Relaxed structures: I41/amd Sn(100) on P63mc MoN(11-20)

3 cells of Sn(100) on 1 of MoN(11-20), with [010] along [0001]; the film is strained by +3.9% and −3.4% in the plane and +0.6% along its normal. The learned potential PET-MAD placed the film on the substrate, for up to three pairs of terminations. DFT then relaxed up to 6 Å on each side of the interface, with the rest of the substrate held and the rest of the film rigid, and the same atoms of each slab alone.

The interface (Mo40N40Sn24), relaxed in r2SCAN+rVV10:
104
Lattice="5.6371 0 0 0 9.9304 0 0 0 38.4" pbc="T T F"
N 4.188 1.51 7.274
N 1.422 3.438 7.271
N 4.241 6.485 7.271
N 1.374 8.415 7.272
Mo 2.816 0.001 7.497
Mo 2.813 4.908 7.48
Mo 5.632 5.018 7.48
Mo 5.632 9.921 7.498
Mo 0.012 2.472 8.366
Mo 2.829 7.449 8.367
N 1.403 0.863 8.703
Mo 2.821 2.507 8.737
N 4.281 4.103 8.689
N 1.462 5.819 8.691
Mo 0.002 7.42 8.737
N 4.22 9.058 8.703
N 4.295 1.666 10.088
N 1.28 3.292 10.085
Mo 2.81 4.859 10.141
Mo 5.629 5.065 10.138
N 4.1 6.632 10.087
N 1.475 8.258 10.086
Mo 0.014 9.899 10.146
Mo 2.832 0.026 10.15
Mo 2.818 2.522 11.4
Mo 5.636 7.405 11.399
N 4.256 4.137 11.544
N 1.436 5.791 11.543
N 1.448 0.816 11.557
Mo 5.636 2.422 11.644
Mo 2.818 7.509 11.644
N 4.27 9.112 11.558
Mo 0.01 0.134 12.985
N 4.097 1.655 12.985
N 1.456 3.312 12.985
Mo 2.793 4.965 12.985
Mo 5.612 4.965 12.985
N 4.275 6.619 12.985
N 1.278 8.275 12.985
Mo 2.828 9.797 12.985
Mo 0.01 2.416 14.302
Mo 2.828 7.515 14.302
N 1.456 0.827 14.419
N 4.275 4.138 14.416
N 1.456 5.792 14.416
N 4.275 9.104 14.419
Mo 2.828 2.549 14.534
Mo 0.01 7.381 14.534
N 4.26 1.662 15.842
N 1.279 3.318 15.844
Mo 0.004 5.109 15.824
N 4.099 6.627 15.838
N 1.43 8.29 15.824
Mo 2.792 9.909 15.782
Mo 5.612 0.03 15.871
Mo 2.833 4.84 15.883
N 1.493 0.816 17.233
Mo 2.829 2.555 17.185
N 4.328 4.116 17.242
Mo 0.025 7.4 17.178
Mo 0.019 2.364 17.347
N 1.438 5.806 17.254
Mo 2.841 7.517 17.336
N 4.256 9.109 17.265
Mo 2.831 4.921 18.611
Mo 0.042 0.117 18.66
N 4.144 1.637 18.709
N 1.403 3.324 18.705
Mo 5.636 5.037 18.747
N 4.199 6.625 18.678
N 1.306 8.281 18.709
Mo 2.842 9.794 18.75
N 1.506 0.897 19.902
N 4.247 4.061 19.901
Mo 0.037 7.269 20.02
Mo 2.849 7.524 19.988
Mo 0.02 2.442 20.073
N 1.487 5.777 20.092
N 4.311 9.068 20.072
Mo 2.864 2.507 20.248
Sn 4.283 0.402 21.886
Sn 1.484 4.538 21.914
Sn 1.441 1.25 22.416
Sn 4.31 3.707 22.42
Sn 4.226 6.672 22.402
Sn 1.438 8.223 22.389
Sn 1.463 5.165 25.081
Sn 4.253 9.72 25.085
Sn 1.438 1.962 25.241
Sn 4.255 2.987 25.24
Sn 4.291 6.353 25.237
Sn 1.429 8.518 25.231
Sn 4.257 0.183 28.152
Sn 1.442 1.436 28.151
Sn 4.257 3.494 28.152
Sn 1.442 4.746 28.151
Sn 4.257 6.804 28.152
Sn 1.442 8.056 28.151
Sn 1.442 1.742 31.107
Sn 4.262 3.192 31.105
Sn 1.442 5.052 31.107
Sn 4.262 6.502 31.105
Sn 1.442 8.362 31.107
Sn 4.262 9.812 31.105

The strained slab of I41/amd Sn(100) alone (Sn24), relaxed in r2SCAN+rVV10:
24
Lattice="5.6371 0 0 0 9.9304 0 0 0 22.4" pbc="T T F"
Sn 4.246 0.068 6.831
Sn 1.427 1.571 6.83
Sn 4.245 3.378 6.831
Sn 1.427 4.881 6.831
Sn 4.246 6.688 6.831
Sn 1.428 8.191 6.83
Sn 1.427 1.76 9.725
Sn 4.246 3.188 9.726
Sn 1.427 5.07 9.726
Sn 4.246 6.498 9.727
Sn 1.427 8.38 9.726
Sn 4.246 9.808 9.726
Sn 4.245 0.192 12.678
Sn 1.429 1.445 12.677
Sn 4.245 3.502 12.678
Sn 1.429 4.755 12.677
Sn 4.245 6.812 12.678
Sn 1.429 8.065 12.677
Sn 1.43 1.75 15.633
Sn 4.25 3.201 15.631
Sn 1.43 5.061 15.633
Sn 4.25 6.511 15.631
Sn 1.43 8.371 15.633
Sn 4.25 9.821 15.631

The interface (Mo40N40Sn24), relaxed in r2SCAN+rVV10:
104
Lattice="5.6371 0 0 0 9.9304 0 0 0 38.4" pbc="T T F"
N 1.451 0.957 7.277
N 4.27 3.988 7.289
N 1.453 5.939 7.285
N 4.266 8.97 7.281
Mo 0.028 2.392 7.477
Mo 2.852 2.537 7.504
Mo 0.032 7.383 7.504
Mo 2.85 7.53 7.478
Mo 5.631 0.042 8.575
Mo 2.825 4.908 8.584
Mo 0.007 5.015 8.594
Mo 2.812 9.88 8.574
N 4.185 1.625 8.717
N 1.34 3.333 8.698
N 4.16 6.589 8.7
N 1.365 8.297 8.718
N 1.481 0.824 10.097
Mo 2.813 2.588 10.116
N 4.279 4.144 10.08
N 1.462 5.778 10.078
Mo 5.631 7.337 10.114
N 4.299 9.098 10.098
Mo 5.635 2.415 10.194
Mo 2.814 7.512 10.197
Mo 0.005 0.136 11.523
N 4.102 1.655 11.549
Mo 2.827 4.908 11.49
Mo 0.008 5.019 11.485
N 1.282 8.272 11.548
Mo 2.825 9.794 11.524
N 1.415 3.314 11.552
N 4.237 6.616 11.554
Mo 0.01 2.416 12.858
Mo 2.828 7.515 12.858
N 1.456 0.827 12.975
N 4.275 4.138 12.973
N 1.456 5.792 12.973
N 4.275 9.104 12.975
Mo 2.828 2.549 13.09
Mo 0.01 7.381 13.09
Mo 2.793 0 14.407
Mo 5.612 0 14.407
N 4.275 1.654 14.407
N 1.278 3.31 14.407
Mo 2.828 4.832 14.407
Mo 0.01 5.099 14.407
N 4.097 6.62 14.407
N 1.456 8.277 14.407
Mo 2.839 2.555 15.717
Mo 0.02 7.375 15.717
N 1.456 0.832 15.831
N 4.285 4.135 15.819
N 1.467 5.795 15.819
N 4.274 9.098 15.831
Mo 0.014 2.408 15.959
Mo 2.832 7.522 15.959
N 4.097 1.662 17.235
Mo 2.792 4.968 17.243
Mo 5.61 4.962 17.241
N 1.278 8.268 17.235
Mo 5.635 0.121 17.25
N 1.462 3.31 17.256
N 4.28 6.62 17.256
Mo 2.816 9.81 17.251
Mo 5.626 2.441 18.567
Mo 2.808 7.488 18.567
N 1.429 0.844 18.701
N 4.279 4.152 18.682
N 1.461 5.778 18.683
N 4.248 9.086 18.701
Mo 2.834 2.58 18.82
Mo 0.016 7.349 18.821
N 4.223 1.573 19.895
N 1.405 8.357 19.895
Mo 2.787 4.819 20.006
Mo 5.605 5.111 20.006
N 1.305 3.319 20.083
N 4.123 6.61 20.083
Mo 2.79 0.037 20.155
Mo 5.608 9.891 20.156
Sn 1.358 2.049 21.876
Sn 4.176 7.88 21.877
Sn 4.197 1.238 22.405
Sn 4.199 4.198 22.389
Sn 1.38 5.731 22.389
Sn 1.379 8.69 22.405
Sn 1.357 2.704 25.048
Sn 4.175 7.225 25.048
Sn 4.183 0.489 25.223
Sn 4.172 3.856 25.222
Sn 1.353 6.074 25.221
Sn 1.364 9.441 25.223
Sn 4.177 1.027 28.13
Sn 1.362 2.28 28.129
Sn 4.177 4.337 28.13
Sn 1.362 5.59 28.129
Sn 4.177 7.647 28.13
Sn 1.362 8.9 28.129
Sn 4.183 0.726 31.083
Sn 1.362 2.586 31.085
Sn 4.183 4.036 31.083
Sn 1.362 5.896 31.085
Sn 4.183 7.346 31.083
Sn 1.362 9.206 31.085

The interface (Mo40N40Sn24), relaxed in r2SCAN+rVV10:
104
Lattice="5.6371 0 0 0 9.9304 0 0 0 38.4" pbc="T T F"
N 1.451 5.931 6.821
N 4.244 8.988 6.791
Mo 0.034 7.427 6.95
Mo 2.841 7.53 6.932
N 4.201 6.532 8.066
N 1.401 8.34 8.128
N 4.222 1.556 8.227
N 1.36 3.403 8.211
Mo 2.744 4.979 8.247
Mo 0.107 5.057 8.202
Mo 2.912 9.85 8.234
Mo 5.545 9.87 8.206
Mo 2.823 2.545 9.268
N 1.436 0.856 9.447
N 4.265 4.109 9.451
Mo 5.629 7.415 9.51
Mo 0.004 2.451 9.618
N 1.425 5.812 9.586
Mo 2.812 7.473 9.604
N 4.272 9.074 9.587
Mo 0.006 4.882 10.95
Mo 2.849 4.931 10.949
Mo 0.014 0.14 10.958
N 4.104 1.669 10.969
N 1.484 3.274 10.96
N 4.284 6.603 10.967
N 1.295 8.276 10.969
Mo 2.81 9.84 10.985
Mo 0.01 2.416 12.283
Mo 2.828 7.515 12.283
N 1.456 0.827 12.4
N 4.275 4.138 12.397
N 1.456 5.792 12.397
N 4.275 9.104 12.4
Mo 2.828 2.549 12.514
Mo 0.01 7.381 12.514
Mo 2.793 0 13.832
Mo 5.612 0 13.832
N 4.275 1.654 13.832
N 1.278 3.31 13.832
Mo 2.828 4.832 13.832
Mo 0.01 5.099 13.832
N 4.097 6.62 13.832
N 1.456 8.277 13.832
Mo 2.828 2.549 15.149
Mo 0.01 7.381 15.149
N 1.456 0.827 15.264
N 4.275 4.138 15.267
N 1.456 5.792 15.267
N 4.275 9.104 15.264
Mo 0.013 2.426 15.393
Mo 2.824 7.532 15.376
Mo 5.614 4.999 16.643
Mo 0.01 0.119 16.723
N 4.102 1.65 16.667
N 1.455 3.305 16.693
Mo 2.796 4.942 16.735
N 4.25 6.61 16.687
N 1.277 8.268 16.702
Mo 2.811 9.795 16.679
Mo 5.627 2.419 18.033
Mo 2.85 7.464 18.049
N 1.494 0.868 18.119
N 4.327 4.16 18.14
N 1.408 5.794 18.116
N 4.248 9.072 18.07
Mo 2.837 2.609 18.233
Mo 0.022 7.398 18.219
Mo 5.597 0.067 19.376
N 4.173 1.576 19.359
Mo 2.814 4.883 19.425
N 1.333 3.347 19.496
Mo 2.832 9.843 19.53
Mo 0.031 5.131 19.596
N 4.144 6.608 19.594
N 1.341 8.325 19.557
N 1.53 5.899 20.897
Mo 0.021 7.379 20.87
Mo 2.84 7.67 20.879
N 4.328 9.151 20.885
Sn 1.417 1.876 21.346
Sn 4.219 3.655 21.861
Sn 4.399 0.619 22.639
Sn 1.357 4.775 22.817
Sn 1.446 8.988 22.937
Sn 4.192 6.645 23.272
Sn 1.416 2.582 25.622
Sn 4.237 4.517 25.649
Sn 4.225 1.325 25.689
Sn 1.427 5.948 25.697
Sn 4.328 8.089 25.777
Sn 1.52 9.18 25.752
Sn 4.238 0.864 28.657
Sn 1.416 2.922 28.658
Sn 4.238 4.174 28.657
Sn 1.416 6.232 28.658
Sn 4.238 7.484 28.657
Sn 1.416 9.542 28.658
Sn 4.239 1.17 31.613
Sn 1.422 2.62 31.611
Sn 4.239 4.48 31.613
Sn 1.422 5.93 31.611
Sn 4.239 7.79 31.613
Sn 1.422 9.24 31.611
